Relaxed structures from a DFT study of N at the coincidence interface of Ru(0001) with two sheets of graphene

They can include metastable forms and reference structures, such as a clean host or a free molecule. Learned potentials proposed many of the starting structures, and made any amorphous part.

A periodic cell (NRu96), relaxed in r2SCAN+rVV10:
97
Lattice="10.7872 0 0 -5.3936 9.342 0 0 0 12.7525" pbc="T T T"
Ru -0.102 1.499 1.029
Ru 2.796 1.498 1.03
Ru -1.387 3.913 1.036
Ru 4.08 3.913 1.037
Ru 1.347 4.008 1.028
Ru -4.047 8.522 1.037
Ru 5.383 1.553 1.06
Ru 8.099 1.552 1.06
Ru 6.74 3.887 1.063
Ru -2.694 6.231 1.064
Ru 0.008 6.221 1.06
Ru 2.686 6.221 1.06
Ru 5.388 6.231 1.064
Ru -1.351 8.573 1.06
Ru 1.347 8.563 1.059
Ru 4.045 8.574 1.06
N 1.346 2.336 2.127
Ru 1.346 0.662 3.223
Ru 4.08 0.758 3.214
Ru 6.74 0.784 3.188
Ru 9.4 0.759 3.214
Ru 5.381 3.119 3.191
Ru 8.098 3.118 3.191
Ru -0.104 3.173 3.221
Ru 2.796 3.173 3.222
Ru -1.349 5.44 3.191
Ru 4.041 5.439 3.191
Ru 1.346 5.491 3.214
Ru 6.739 5.45 3.192
Ru -2.709 7.793 3.191
Ru -0.007 7.783 3.187
Ru 2.699 7.783 3.187
Ru 5.401 7.793 3.191
Ru -0.007 1.554 5.33
Ru 2.7 1.554 5.33
Ru 5.397 1.556 5.322
Ru 8.084 1.556 5.323
Ru -1.361 3.899 5.34
Ru 1.346 3.898 5.33
Ru 4.054 3.899 5.341
Ru 6.74 3.891 5.317
Ru -2.698 6.228 5.317
Ru -0.003 6.232 5.322
Ru 2.696 6.233 5.322
Ru 5.39 6.229 5.317
Ru -4.047 8.551 5.341
Ru -1.347 8.559 5.321
Ru 1.346 8.563 5.311
Ru 4.04 8.559 5.321
Ru 1.346 0.778 7.44
Ru 4.045 0.778 7.44
Ru 6.74 0.775 7.439
Ru 9.434 0.777 7.44
Ru -0.003 3.115 7.44
Ru 2.695 3.115 7.44
Ru 5.395 3.115 7.444
Ru 8.084 3.115 7.444
Ru -1.353 5.453 7.444
Ru 1.346 5.452 7.44
Ru 4.045 5.453 7.444
Ru 6.74 5.45 7.438
Ru -2.698 7.782 7.444
Ru 0 7.787 7.439
Ru 2.692 7.787 7.439
Ru 5.39 7.782 7.444
Ru -0.002 1.557 9.564
Ru 2.696 1.556 9.564
Ru 5.396 1.556 9.559
Ru 8.085 1.557 9.56
Ru -1.352 3.894 9.563
Ru 1.347 3.893 9.563
Ru 4.046 3.894 9.563
Ru 6.74 3.896 9.565
Ru -2.701 6.226 9.565
Ru -0.003 6.232 9.56
Ru 2.696 6.231 9.559
Ru 5.394 6.226 9.565
Ru -4.047 8.561 9.563
Ru -1.348 8.561 9.56
Ru 1.347 8.563 9.566
Ru 4.041 8.56 9.56
Ru 1.347 0.773 11.673
Ru 4.054 0.773 11.663
Ru 6.74 0.78 11.687
Ru 9.426 0.772 11.662
Ru -0.007 3.118 11.673
Ru 2.7 3.118 11.673
Ru 5.396 3.115 11.681
Ru 8.083 3.115 11.682
Ru -1.353 5.454 11.682
Ru 1.346 5.462 11.663
Ru 4.046 5.454 11.682
Ru 6.74 5.45 11.692
Ru -2.698 7.781 11.682
Ru -0.003 7.785 11.687
Ru 2.696 7.785 11.687
Ru 5.39 7.781 11.682

A periodic cell (NRu96), relaxed in r2SCAN+rVV10:
97
Lattice="10.7872 0 0 -5.3936 9.342 0 0 0 12.7525" pbc="T T T"
Ru 0 1.388 0.935
Ru -1.483 3.957 0.933
Ru 1.484 3.956 0.935
Ru 2.709 1.538 1.051
Ru 5.394 1.546 1.057
Ru 8.08 1.537 1.051
Ru 4.052 3.87 1.056
Ru 6.735 3.869 1.057
Ru -2.691 6.225 1.057
Ru 0.001 6.228 1.052
Ru 2.692 6.224 1.057
Ru 5.394 6.215 1.058
Ru -4.033 8.55 1.057
Ru -1.35 8.548 1.057
Ru 1.351 8.549 1.057
Ru 4.034 8.55 1.057
N -0.001 3.1 1.681
Ru 1.353 0.755 3.206
Ru 4.042 0.767 3.181
Ru 6.746 0.767 3.181
Ru 9.435 0.755 3.205
Ru 2.708 3.102 3.206
Ru 5.394 3.103 3.184
Ru 8.079 3.102 3.206
Ru -1.355 5.446 3.205
Ru 1.355 5.446 3.205
Ru 4.04 5.434 3.178
Ru 6.746 5.434 3.178
Ru -2.698 7.771 3.184
Ru -0.001 7.769 3.182
Ru 2.699 7.771 3.184
Ru 5.393 7.778 3.178
Ru 0 3.1 3.514
Ru 2.704 1.539 5.318
Ru 5.394 1.542 5.304
Ru 8.083 1.539 5.318
Ru 4.048 3.878 5.311
Ru 6.74 3.878 5.31
Ru -2.696 6.217 5.31
Ru 0.001 6.223 5.318
Ru 2.697 6.217 5.31
Ru 5.394 6.214 5.296
Ru -4.043 8.548 5.311
Ru 4.043 8.549 5.31
Ru -1.346 8.551 5.305
Ru 1.347 8.55 5.305
Ru 0.002 1.484 5.38
Ru -1.4 3.909 5.379
Ru 1.401 3.909 5.379
Ru 1.358 0.755 7.443
Ru 4.05 0.763 7.434
Ru 6.737 0.763 7.434
Ru 9.43 0.756 7.443
Ru 0 3.101 7.435
Ru 2.709 3.097 7.444
Ru 5.394 3.1 7.433
Ru 8.078 3.097 7.444
Ru -1.351 5.449 7.443
Ru 1.352 5.449 7.443
Ru 4.047 5.438 7.425
Ru 6.74 5.438 7.425
Ru -2.696 7.772 7.432
Ru 0 7.777 7.434
Ru 2.697 7.772 7.433
Ru 5.394 7.769 7.425
Ru 2.703 1.539 9.546
Ru 8.085 1.539 9.546
Ru 0 6.22 9.546
Ru 0.001 1.538 9.552
Ru 5.394 1.543 9.557
Ru -1.352 3.882 9.552
Ru 1.353 3.881 9.552
Ru 4.053 3.884 9.553
Ru 6.735 3.884 9.554
Ru -2.703 6.218 9.554
Ru 2.705 6.218 9.553
Ru 5.395 6.214 9.551
Ru -4.045 8.541 9.554
Ru -1.348 8.55 9.557
Ru 4.046 8.542 9.554
Ru 1.349 8.55 9.556
Ru 0 3.101 11.636
Ru 9.415 0.749 11.652
Ru 1.373 0.75 11.653
Ru 4.047 0.765 11.673
Ru 6.741 0.765 11.674
Ru 2.722 3.088 11.652
Ru 5.393 3.101 11.678
Ru 8.064 3.088 11.652
Ru 4.051 5.441 11.677
Ru 6.737 5.44 11.677
Ru -1.35 5.466 11.653
Ru 1.35 5.465 11.653
Ru -2.698 7.772 11.678
Ru 0 7.773 11.674
Ru 2.698 7.772 11.678
Ru 5.393 7.765 11.677

A periodic cell (NRu95), relaxed in r2SCAN+rVV10:
96
Lattice="10.7872 0 0 -5.3936 9.342 0 0 0 12.7525" pbc="T T T"
N 0.003 1.555 0.038
Ru 5.393 1.549 1.079
Ru 2.718 1.554 1.097
Ru 8.068 1.554 1.097
Ru -1.362 3.904 1.097
Ru 1.361 3.905 1.097
Ru 4.049 3.889 1.082
Ru 6.738 3.889 1.083
Ru -2.695 6.223 1.079
Ru 0 6.225 1.077
Ru 2.695 6.223 1.079
Ru 5.394 6.218 1.083
Ru -4.037 8.537 1.097
Ru 4.037 8.537 1.097
Ru -1.345 8.556 1.076
Ru 1.345 8.556 1.076
Ru 1.326 0.785 3.203
Ru 4.05 0.77 3.207
Ru 6.737 0.77 3.208
Ru 9.46 0.786 3.202
Ru 0 3.084 3.201
Ru 2.691 3.107 3.195
Ru 5.393 3.11 3.212
Ru 8.094 3.106 3.195
Ru 4.047 5.443 3.212
Ru 6.74 5.444 3.212
Ru -1.349 5.45 3.206
Ru 1.348 5.451 3.206
Ru -2.692 7.777 3.206
Ru -0.001 7.78 3.205
Ru 2.692 7.777 3.206
Ru 5.393 7.785 3.196
Ru 2.694 1.548 5.326
Ru 8.094 1.548 5.327
Ru 0 1.552 5.307
Ru 5.394 1.553 5.33
Ru -1.343 3.886 5.325
Ru 1.343 3.886 5.325
Ru 4.044 3.886 5.327
Ru 6.742 3.887 5.327
Ru -2.697 6.223 5.331
Ru 0 6.221 5.329
Ru 2.698 6.222 5.331
Ru 5.394 6.224 5.327
Ru -4.043 8.562 5.326
Ru -1.35 8.559 5.328
Ru 1.35 8.559 5.329
Ru 4.044 8.563 5.326
Ru 1.35 0.772 7.448
Ru 9.437 0.772 7.448
Ru 0 3.112 7.449
Ru 2.694 3.108 7.432
Ru 8.092 3.108 7.432
Ru 5.393 7.782 7.433
Ru 4.045 0.774 7.456
Ru 6.743 0.774 7.456
Ru 5.394 3.111 7.455
Ru -1.349 5.443 7.455
Ru 1.348 5.443 7.455
Ru 4.046 5.445 7.455
Ru 6.742 5.444 7.455
Ru -2.698 7.781 7.456
Ru -0.001 7.78 7.453
Ru 2.698 7.782 7.456
Ru 0 1.552 9.537
Ru 2.698 1.555 9.584
Ru 5.393 1.552 9.576
Ru 8.091 1.555 9.585
Ru -1.352 3.885 9.584
Ru 1.352 3.886 9.585
Ru 4.043 3.885 9.574
Ru 6.745 3.886 9.576
Ru -2.696 6.223 9.576
Ru 0 6.22 9.575
Ru 2.697 6.223 9.576
Ru 5.394 6.226 9.574
Ru -4.049 8.556 9.585
Ru -1.349 8.559 9.575
Ru 1.35 8.559 9.575
Ru 4.048 8.557 9.586
Ru 1.383 0.755 11.701
Ru 4.043 0.774 11.705
Ru 6.743 0.774 11.705
Ru 9.406 0.754 11.703
Ru 2.708 3.115 11.719
Ru 5.393 3.108 11.701
Ru 8.079 3.115 11.718
Ru 0 3.15 11.701
Ru -1.348 5.443 11.705
Ru 1.348 5.442 11.705
Ru 4.045 5.445 11.7
Ru 6.742 5.446 11.702
Ru -2.699 7.782 11.704
Ru -0.001 7.78 11.697
Ru 2.698 7.782 11.705
Ru 5.393 7.767 11.719

A periodic cell (C64NRu91), relaxed in r2SCAN+rVV10 with the first 45 atoms held:
156
Lattice="9.4387 2.3355 0 -6.7419 7.0064 0 -5.3935 1.557 21.6788" pbc="T T T"
C 0.652 2.34 15.32
C -6.762 7.011 15.32
C -4.403 7.597 15.32
C -5.752 7.985 15.275
C -1.706 1.754 15.358
C -3.054 2.145 15.386
C -0.696 2.728 15.373
C 3.01 2.925 15.358
C 1.661 3.314 15.373
C -3.391 3.509 15.397
C 5.372 3.507 15.397
C -4.739 3.899 15.386
C 4.023 3.898 15.386
C -5.076 5.262 15.358
C 3.686 5.261 15.397
C -6.424 5.65 15.373
C -4.065 6.236 15.373
C -8.11 7.398 15.373
C -3.393 8.57 15.373
C -1.033 4.089 15.487
C -2.381 4.481 15.474
C 1.326 4.673 15.488
C 2.339 5.649 15.474
C -2.72 5.847 15.488
C 2.005 7.013 15.487
C -2.046 8.182 15.487
C 0.319 8.764 15.488
C -1.033 9.153 15.474
C -0.021 5.062 15.56
C -0.358 6.428 15.624
C -1.71 6.819 15.56
C 0.657 7.403 15.56
Ru -3.054 1.765 18.671
Ru -7.096 4.091 18.667
Ru -4.411 4.089 18.671
Ru -1.71 4.089 18.667
Ru 1.001 4.087 18.668
Ru 3.694 4.088 18.671
Ru -8.449 6.44 18.668
Ru -5.756 6.429 18.675
Ru -3.065 6.421 18.668
Ru -0.358 6.428 18.653
Ru -7.097 8.766 18.675
Ru -4.402 8.759 18.675
Ru -1.707 8.768 18.667
Ru 5.03 4.88 1.147
Ru 3.684 7.214 1.149
Ru -0.365 0.209 1.157
Ru -1.713 2.545 1.152
Ru 0.984 2.545 1.151
Ru 3.684 2.549 1.155
Ru 6.378 2.546 1.151
Ru -3.058 4.877 1.154
Ru -0.362 4.881 1.163
Ru 2.334 4.882 1.161
Ru -4.408 7.216 1.152
Ru -1.71 7.218 1.15
Ru 0.986 7.214 1.163
Ru 0.981 0.991 3.278
Ru -3.061 3.325 3.28
Ru -0.368 3.326 3.286
Ru 2.332 3.329 3.282
Ru 5.029 3.331 3.281
Ru 7.722 3.327 3.28
Ru -4.407 5.662 3.275
Ru -1.713 5.662 3.283
Ru 0.983 5.663 3.281
Ru 3.683 5.661 3.285
Ru -3.063 8.003 3.275
Ru -0.366 8.002 3.288
Ru 2.332 8 3.284
Ru -1.719 2.547 5.418
Ru 0.983 2.552 5.384
Ru 3.678 2.559 5.416
Ru 6.369 2.561 5.418
Ru -3.064 4.884 5.414
Ru -0.378 4.88 5.411
Ru 2.34 4.884 5.411
Ru 5.031 4.891 5.417
Ru -7.114 7.226 5.414
Ru -4.413 7.225 5.4
Ru -1.723 7.225 5.382
Ru 0.978 7.237 5.41
Ru 3.68 7.226 5.383
Ru -3.053 3.337 7.55
Ru -0.369 3.311 7.539
Ru 2.324 3.324 7.537
Ru -4.407 5.673 7.519
Ru -1.729 5.682 7.533
Ru 0.979 5.672 7.5
Ru 3.689 5.688 7.536
Ru -5.766 8.001 7.514
Ru -3.071 8.019 7.524
Ru -0.398 8.015 7.53
Ru 2.344 8.011 7.524
Ru -1.716 0.988 7.553
Ru 5.009 3.34 7.554
Ru -0.464 4.843 9.55
Ru -4.405 7.236 9.548
Ru 0.972 7.347 9.54
Ru 0.96 2.506 9.588
Ru -1.717 2.573 9.632
Ru -5.702 4.912 9.581
Ru -3.064 4.9 9.613
Ru 2.405 4.857 9.559
Ru 5.005 4.903 9.598
Ru -7.101 7.199 9.643
Ru -1.756 7.268 9.574
Ru -0.364 9.559 9.613
Ru 3.659 2.574 9.668
N 0.954 5.7 10.403
C -1.71 1.514 11.841
C -4.398 7.339 11.768
C -7.1 8.127 11.848
C 0.657 2.135 11.921
C -2.019 2.891 11.907
C -3.394 3.268 11.86
C 5.369 3.252 11.852
C -3.723 4.631 11.905
C 5.006 4.636 11.855
C -5.117 4.997 11.931
C -5.435 6.361 11.856
C -6.795 6.747 11.944
C -4.745 8.727 11.864
C -2.385 9.279 11.903
C -0.026 9.841 11.885
C 3.008 2.699 11.975
C -3.042 6.945 12.028
C -2.704 5.588 12.141
C -2.027 7.901 12.086
C 3.667 5.022 12.217
C 0.324 3.465 12.342
C -1.018 3.854 12.282
C 2.666 4.05 12.31
C 3.331 6.38 12.314
C 1.651 8.117 12.329
C 0.309 8.497 12.276
C -1.371 5.205 12.445
C -0.7 7.532 12.427
C 1.331 4.415 12.588
C 2.006 6.774 12.579
C 0.991 5.789 12.717
C -0.372 6.18 12.66
Ru -4.406 2.538 20.71
Ru -1.711 2.544 20.707
Ru -5.756 4.874 20.709
Ru -3.057 4.875 20.707
Ru -0.36 4.876 20.7
Ru 2.339 4.875 20.704
Ru -9.798 7.212 20.706
Ru -7.104 7.21 20.708
Ru -4.404 7.208 20.7
Ru -1.709 7.208 20.702
Ru 0.986 7.21 20.7
Ru -5.751 9.547 20.707
Ru -3.055 9.545 20.709

A periodic cell (C64NRu91), relaxed in r2SCAN+rVV10 with the first 45 atoms held:
156
Lattice="9.4387 2.3355 0 -6.7419 7.0064 0 -5.3935 1.557 21.6788" pbc="T T T"
C 0.652 2.34 15.32
C -6.762 7.011 15.32
C -4.403 7.597 15.32
C -5.752 7.985 15.275
C -1.706 1.754 15.358
C -3.054 2.145 15.386
C -0.696 2.728 15.373
C 3.01 2.925 15.358
C 1.661 3.314 15.373
C -3.391 3.509 15.397
C 5.372 3.507 15.397
C -4.739 3.899 15.386
C 4.023 3.898 15.386
C -5.076 5.262 15.358
C 3.686 5.261 15.397
C -6.424 5.65 15.373
C -4.065 6.236 15.373
C -8.11 7.398 15.373
C -3.393 8.57 15.373
C -1.033 4.089 15.487
C -2.381 4.481 15.474
C 1.326 4.673 15.488
C 2.339 5.649 15.474
C -2.72 5.847 15.488
C 2.005 7.013 15.487
C -2.046 8.182 15.487
C 0.319 8.764 15.488
C -1.033 9.153 15.474
C -0.021 5.062 15.56
C -0.358 6.428 15.624
C -1.71 6.819 15.56
C 0.657 7.403 15.56
Ru -3.054 1.765 18.671
Ru -7.096 4.091 18.667
Ru -4.411 4.089 18.671
Ru -1.71 4.089 18.667
Ru 1.001 4.087 18.668
Ru 3.694 4.088 18.671
Ru -8.449 6.44 18.668
Ru -5.756 6.429 18.675
Ru -3.065 6.421 18.668
Ru -0.358 6.428 18.653
Ru -7.097 8.766 18.675
Ru -4.402 8.759 18.675
Ru -1.707 8.768 18.667
Ru -0.358 0.198 1.158
Ru -1.708 2.535 1.16
Ru 0.991 2.535 1.159
Ru 3.689 2.537 1.16
Ru 6.383 2.534 1.159
Ru -3.052 4.869 1.159
Ru -0.358 4.871 1.162
Ru 2.339 4.872 1.159
Ru 5.036 4.87 1.155
Ru -4.401 7.206 1.158
Ru -1.704 7.206 1.162
Ru 0.991 7.204 1.162
Ru 3.69 7.203 1.16
Ru 0.992 0.977 3.285
Ru -3.055 3.313 3.292
Ru -0.358 3.313 3.288
Ru 2.34 3.317 3.286
Ru 5.039 3.313 3.292
Ru 7.73 3.309 3.286
Ru -4.397 5.645 3.286
Ru -1.701 5.65 3.293
Ru 0.989 5.65 3.293
Ru 3.689 5.645 3.292
Ru -3.051 7.984 3.288
Ru -0.356 7.978 3.293
Ru 2.34 7.981 3.287
Ru -1.715 2.527 5.41
Ru 1.003 2.535 5.399
Ru 3.689 2.544 5.41
Ru 6.383 2.533 5.429
Ru -3.052 4.864 5.428
Ru -0.356 4.868 5.432
Ru 2.343 4.87 5.428
Ru 5.037 4.868 5.425
Ru -7.106 7.211 5.399
Ru -4.404 7.192 5.4
Ru -1.705 7.203 5.433
Ru 0.992 7.204 5.432
Ru 3.699 7.197 5.41
Ru -1.709 0.97 7.546
Ru -0.359 3.281 7.51
Ru 2.339 3.316 7.546
Ru -4.395 5.643 7.546
Ru -5.749 7.98 7.514
Ru -3.075 7.998 7.51
Ru 2.368 7.992 7.51
Ru -3.04 3.309 7.55
Ru 5.031 3.299 7.55
Ru -1.703 5.641 7.572
Ru 0.996 5.648 7.572
Ru 3.684 5.656 7.55
Ru -0.36 7.981 7.571
Ru -1.722 2.52 9.624
Ru 0.981 2.53 9.582
Ru 3.689 2.551 9.626
Ru -0.356 4.707 9.626
Ru -3.082 4.849 9.618
Ru 2.371 4.848 9.619
Ru -5.732 4.857 9.624
Ru 5.038 4.866 9.563
Ru -7.091 7.192 9.582
Ru -4.394 7.211 9.582
Ru -1.84 7.281 9.627
Ru 1.129 7.281 9.627
Ru -0.355 9.571 9.618
N -0.355 6.421 10.339
C 0.659 2.37 11.844
C -4.4 2.53 11.804
C -5.413 6.612 11.826
C -6.792 6.991 11.845
C -4.372 7.57 11.844
C -7.101 8.372 11.825
C -4.732 8.953 11.825
C -1.708 1.758 11.882
C 3.024 2.919 11.881
C -3.375 3.515 11.935
C 5.379 3.485 11.933
C -5.079 5.247 11.883
C 3.673 5.26 11.934
C -2.022 3.129 12.021
C -6.109 4.29 12.021
C 2.653 4.304 11.978
C -3.694 4.875 11.98
C -9.464 7.751 11.978
C -2.373 9.511 12.019
C 0.321 3.719 12.218
C -7.792 6.023 12.217
C -3.033 7.188 12.217
C -1.023 4.099 12.333
C 1.328 4.686 12.338
C -2.7 5.832 12.338
C 1.99 7.005 12.333
C -2.033 8.161 12.332
C 0.306 8.747 12.337
C -1.374 5.441 12.597
C 1.004 6.03 12.597
C -0.696 7.795 12.597
C -0.355 6.422 12.71
Ru -4.403 2.535 20.712
Ru -1.706 2.538 20.711
Ru -5.754 4.868 20.711
Ru -3.055 4.869 20.708
Ru -0.357 4.872 20.705
Ru 2.34 4.87 20.708
Ru -9.796 7.206 20.709
Ru -7.101 7.206 20.706
Ru -4.403 7.204 20.706
Ru -1.704 7.204 20.705
Ru 0.988 7.205 20.705
Ru -5.75 9.542 20.706
Ru -3.051 9.54 20.711

A periodic cell (C64NRu90), relaxed in r2SCAN+rVV10 with the first 45 atoms held:
155
Lattice="9.4387 2.3355 0 -6.7419 7.0064 0 -5.3935 1.557 21.6788" pbc="T T T"
C 0.652 2.34 15.32
C -6.762 7.011 15.32
C -4.403 7.597 15.32
C -5.752 7.985 15.275
C -1.706 1.754 15.358
C -3.054 2.145 15.386
C -0.696 2.728 15.373
C 3.01 2.925 15.358
C 1.661 3.314 15.373
C -3.391 3.509 15.397
C 5.372 3.507 15.397
C -4.739 3.899 15.386
C 4.023 3.898 15.386
C -5.076 5.262 15.358
C 3.686 5.261 15.397
C -6.424 5.65 15.373
C -4.065 6.236 15.373
C -8.11 7.398 15.373
C -3.393 8.57 15.373
C -1.033 4.089 15.487
C -2.381 4.481 15.474
C 1.326 4.673 15.488
C 2.339 5.649 15.474
C -2.72 5.847 15.488
C 2.005 7.013 15.487
C -2.046 8.182 15.487
C 0.319 8.764 15.488
C -1.033 9.153 15.474
C -0.021 5.062 15.56
C -0.358 6.428 15.624
C -1.71 6.819 15.56
C 0.657 7.403 15.56
Ru -3.054 1.765 18.671
Ru -7.096 4.091 18.667
Ru -4.411 4.089 18.671
Ru -1.71 4.089 18.667
Ru 1.001 4.087 18.668
Ru 3.694 4.088 18.671
Ru -8.449 6.44 18.668
Ru -5.756 6.429 18.675
Ru -3.065 6.421 18.668
Ru -0.358 6.428 18.653
Ru -7.097 8.766 18.675
Ru -4.402 8.759 18.675
Ru -1.707 8.768 18.667
Ru -0.357 0.201 1.169
Ru -1.707 2.538 1.171
Ru 0.989 2.537 1.169
Ru 3.687 2.538 1.171
Ru 6.383 2.537 1.168
Ru -3.054 4.872 1.169
Ru -0.36 4.873 1.17
Ru 2.338 4.873 1.168
Ru 5.035 4.873 1.156
Ru -4.403 7.209 1.169
Ru -1.706 7.209 1.17
Ru 0.991 7.207 1.17
Ru 3.687 7.207 1.171
Ru 0.99 0.98 3.313
Ru -3.055 3.316 3.301
Ru -0.36 3.312 3.304
Ru 2.337 3.318 3.292
Ru 5.036 3.315 3.301
Ru 7.731 3.313 3.292
Ru 0.992 5.65 3.302
Ru -4.4 5.651 3.292
Ru -1.708 5.65 3.302
Ru 3.687 5.65 3.301
Ru -3.057 7.99 3.304
Ru -0.358 7.988 3.302
Ru 2.342 7.987 3.304
Ru -1.713 2.531 5.445
Ru 0.994 2.543 5.434
Ru 3.685 2.545 5.444
Ru 6.388 2.542 5.44
Ru -3.062 4.873 5.441
Ru -0.36 4.868 5.427
Ru 2.341 4.866 5.441
Ru 5.035 4.872 5.41
Ru -7.107 7.209 5.434
Ru -4.401 7.201 5.435
Ru -1.71 7.211 5.427
Ru 0.995 7.209 5.427
Ru 3.695 7.205 5.445
Ru -5.752 7.986 7.541
Ru -1.694 0.971 7.588
Ru -3.038 3.333 7.582
Ru -0.372 3.314 7.556
Ru 2.325 3.308 7.589
Ru 5.042 3.289 7.58
Ru -1.706 5.64 7.566
Ru -4.402 5.666 7.59
Ru 0.998 5.657 7.565
Ru 3.661 5.657 7.581
Ru -3.049 7.999 7.557
Ru -0.367 7.989 7.566
Ru 2.347 7.975 7.556
N 5.033 4.871 8.737
Ru 0.919 2.536 9.609
Ru -0.328 4.882 9.578
Ru -7.064 7.147 9.607
Ru -1.713 7.175 9.578
Ru 0.966 7.228 9.579
Ru -4.369 7.271 9.608
Ru 3.695 2.521 9.689
Ru -1.694 2.551 9.688
Ru 2.301 4.84 9.651
Ru -5.77 4.876 9.689
Ru -3.065 4.921 9.653
Ru -0.312 9.527 9.652
C -5.42 6.632 11.848
C -7.103 8.392 11.846
C -4.738 8.968 11.848
C -1.712 1.775 11.862
C 0.656 2.379 11.868
C -4.405 2.548 11.885
C 3.016 2.937 11.863
C -2.027 3.146 11.946
C -3.39 3.519 11.898
C 5.366 3.519 11.899
C -6.112 4.309 11.944
C 2.656 4.322 11.923
C -3.703 4.888 11.926
C -5.082 5.268 11.863
C 3.685 5.277 11.897
C -6.79 7.016 11.867
C -4.385 7.591 11.87
C -9.473 7.777 11.924
C -2.381 9.531 11.947
C 0.32 3.735 12.188
C -1.019 4.116 12.246
C 1.326 4.705 12.248
C -7.796 6.048 12.187
C 1.982 7.033 12.243
C -3.045 7.204 12.193
C -2.045 8.174 12.25
C 0.299 8.769 12.248
C -2.707 5.847 12.253
C -1.368 5.463 12.456
C 0.99 6.057 12.452
C -0.704 7.803 12.455
C -0.36 6.441 12.572
Ru -4.403 2.536 20.718
Ru -1.707 2.54 20.715
Ru -5.755 4.869 20.715
Ru -3.055 4.87 20.71
Ru -0.358 4.872 20.709
Ru 2.34 4.872 20.71
Ru -9.798 7.208 20.71
Ru -7.103 7.207 20.715
Ru -4.402 7.204 20.715
Ru -1.706 7.206 20.709
Ru 0.989 7.207 20.709
Ru -5.75 9.544 20.715
Ru -3.051 9.54 20.715

A periodic cell (C64NRu91), relaxed in r2SCAN+rVV10 with the first 45 atoms held:
156
Lattice="9.4387 2.3355 0 -6.7419 7.0064 0 -5.3935 1.557 21.6788" pbc="T T T"
C 0.652 2.34 15.32
C -6.762 7.011 15.32
C -4.403 7.597 15.32
C -5.752 7.985 15.275
C -1.706 1.754 15.358
C -3.054 2.145 15.386
C -0.696 2.728 15.373
C 3.01 2.925 15.358
C 1.661 3.314 15.373
C -3.391 3.509 15.397
C 5.372 3.507 15.397
C -4.739 3.899 15.386
C 4.023 3.898 15.386
C -5.076 5.262 15.358
C 3.686 5.261 15.397
C -6.424 5.65 15.373
C -4.065 6.236 15.373
C -8.11 7.398 15.373
C -3.393 8.57 15.373
C -1.033 4.089 15.487
C -2.381 4.481 15.474
C 1.326 4.673 15.488
C 2.339 5.649 15.474
C -2.72 5.847 15.488
C 2.005 7.013 15.487
C -2.046 8.182 15.487
C 0.319 8.764 15.488
C -1.033 9.153 15.474
C -0.021 5.062 15.56
C -0.358 6.428 15.624
C -1.71 6.819 15.56
C 0.657 7.403 15.56
Ru -3.054 1.765 18.671
Ru -7.096 4.091 18.667
Ru -4.411 4.089 18.671
Ru -1.71 4.089 18.667
Ru 1.001 4.087 18.668
Ru 3.694 4.088 18.671
Ru -8.449 6.44 18.668
Ru -5.756 6.429 18.675
Ru -3.065 6.421 18.668
Ru -0.358 6.428 18.653
Ru -7.097 8.766 18.675
Ru -4.402 8.759 18.675
Ru -1.707 8.768 18.667
Ru -0.348 0.2 1.153
Ru -1.698 2.538 1.155
Ru 1 2.539 1.157
Ru 3.699 2.538 1.154
Ru 6.393 2.537 1.155
Ru -3.043 4.871 1.156
Ru -0.349 4.871 1.157
Ru 2.352 4.872 1.154
Ru 5.049 4.872 1.151
Ru -4.392 7.208 1.157
Ru -1.696 7.206 1.156
Ru 1.002 7.206 1.152
Ru 3.699 7.206 1.151
Ru 1.008 0.984 3.279
Ru -3.033 3.316 3.287
Ru -0.345 3.317 3.285
Ru 2.356 3.313 3.283
Ru 5.051 3.316 3.285
Ru 7.747 3.316 3.281
Ru -1.689 5.645 3.286
Ru 1.008 5.648 3.279
Ru 3.709 5.647 3.279
Ru -4.383 5.65 3.28
Ru -3.035 7.987 3.285
Ru -0.344 7.983 3.277
Ru 2.357 7.985 3.276
Ru -1.683 2.535 5.421
Ru 1.016 2.539 5.417
Ru 3.71 2.536 5.415
Ru 6.397 2.528 5.403
Ru -3.031 4.869 5.422
Ru -0.334 4.872 5.422
Ru 2.375 4.864 5.4
Ru 5.06 4.866 5.419
Ru -7.067 7.208 5.389
Ru -4.379 7.216 5.398
Ru -1.685 7.207 5.418
Ru 1.005 7.215 5.389
Ru 3.708 7.194 5.391
Ru -1.683 0.951 7.498
Ru 2.359 3.323 7.537
Ru 5.076 3.309 7.538
Ru 3.724 5.647 7.536
Ru -4.397 5.662 7.497
Ru 1.052 5.662 7.496
Ru -5.724 7.992 7.524
Ru -3.031 7.973 7.537
Ru -0.333 7.977 7.537
Ru 2.368 7.982 7.502
Ru -3.023 3.31 7.558
Ru -0.328 3.316 7.555
Ru -1.682 5.651 7.562
Ru 3.723 2.525 9.55
Ru -7.076 7.203 9.547
Ru -1.672 2.376 9.616
Ru 1.054 2.514 9.602
Ru 2.387 4.847 9.614
Ru -5.713 4.872 9.58
Ru 5.042 4.852 9.602
Ru -3.16 4.955 9.618
Ru -0.182 4.955 9.599
Ru -4.384 7.228 9.584
Ru -1.674 7.234 9.603
Ru 1.039 7.195 9.576
Ru -0.339 9.53 9.621
N -1.662 4.107 10.31
C 3.826 2.523 11.786
C -5.582 5.237 11.844
C -5.936 6.616 11.803
C 2.815 6.616 11.82
C -7.292 7.036 11.787
C 1.126 8.367 11.808
C 1.446 1.966 11.925
C 2.464 2.925 11.884
C 4.85 3.513 11.865
C 4.535 4.878 11.912
C 3.148 5.251 11.854
C 1.436 6.992 11.858
C -4.92 7.584 11.865
C -0.226 8.757 11.87
C -0.537 10.134 11.942
C 2.118 4.294 11.97
C -1.238 7.754 12.033
C -2.574 8.154 11.989
C -3.581 7.181 12.083
C -7.63 8.392 12.131
C -2.23 1.769 12.233
C -4.238 4.853 12.193
C 0.441 6.028 12.241
C 0.119 2.353 12.256
C -3.907 3.497 12.284
C 0.782 4.672 12.314
C -3.241 5.83 12.353
C -0.899 6.415 12.376
C -2.581 3.103 12.53
C -0.205 3.694 12.536
C -1.902 5.456 12.598
C -1.563 4.082 12.657
Ru -4.398 2.536 20.712
Ru -1.702 2.539 20.71
Ru -5.749 4.869 20.706
Ru -3.05 4.869 20.708
Ru -0.353 4.873 20.702
Ru 2.344 4.871 20.707
Ru -9.792 7.208 20.707
Ru -7.097 7.206 20.704
Ru -4.397 7.203 20.707
Ru -1.7 7.205 20.7
Ru 0.994 7.206 20.698
Ru -5.746 9.543 20.706
Ru -3.047 9.541 20.706
